Relaxed surfaces of RuTeSb (P21/c)

Miller indices refer to the conventional cell with roughly a = 6.6 Å, b = 6.6 Å, c = 6.7 Å, beta = 113.7°. A slab's termination, or an adsorbate's site, needn't be the most stable one. Unless it was free, the lattice is the bulk crystal's, which may come from another functional.

A (100) slab (8 Ru, 8 Sb and 8 Te atoms), relaxed in RPBE:
24
Lattice="6.6376 0 0 0 6.7938 0 0 0 24.8204" pbc="T T F"
Te 5.735 1.242 7.309
Te 4.222 4.639 7.309
Ru 3.398 0.243 8.157
Ru 6.558 3.64 8.157
Sb 2.334 2.628 8.354
Sb 0.985 6.025 8.354
Sb 5.615 2.906 10.348
Sb 4.341 6.303 10.348
Ru 3.305 1.889 11.04
Ru 0.014 5.285 11.04
Te 0.89 0.932 11.451
Te 2.429 4.329 11.451
Te 4.209 1.001 13.369
Te 5.748 4.398 13.369
Ru 6.624 0.044 13.781
Ru 3.332 3.441 13.781
Sb 1.022 2.423 14.473
Sb 2.297 5.82 14.473
Sb 4.304 2.702 16.466
Sb 5.653 6.098 16.466
Ru 0.08 1.69 16.664
Ru 3.239 5.086 16.664
Te 2.416 0.69 17.511
Te 0.903 4.087 17.511

A (100) slab with H added as an adsorbate (1 H, 8 Ru, 8 Sb and 8 Te atoms), relaxed in RPBE with the first 16 atoms held:
25
Lattice="6.6376 0 0 0 6.7938 0 0 0 24.8204" pbc="T T F"
Te 5.735 1.242 6.059
Te 4.222 4.639 6.059
Ru 3.398 0.243 6.907
Ru 6.558 3.64 6.907
Sb 2.334 2.628 7.104
Sb 0.985 6.025 7.104
Sb 5.615 2.906 9.098
Sb 4.341 6.303 9.098
Ru 3.305 1.889 9.79
Ru 0.014 5.285 9.79
Te 0.89 0.932 10.201
Te 2.429 4.329 10.201
Te 4.209 1.001 12.119
Te 5.748 4.398 12.119
Ru 6.624 0.044 12.531
Ru 3.332 3.441 12.531
Sb 1.022 2.424 13.216
Sb 2.293 5.845 13.217
Sb 4.322 2.608 15.194
Sb 5.693 6.014 15.183
Ru 0.107 1.612 15.389
Ru 3.31 4.959 15.393
Te 0.919 4.018 16.244
Te 2.436 0.644 16.291
H 3.646 4.978 16.981
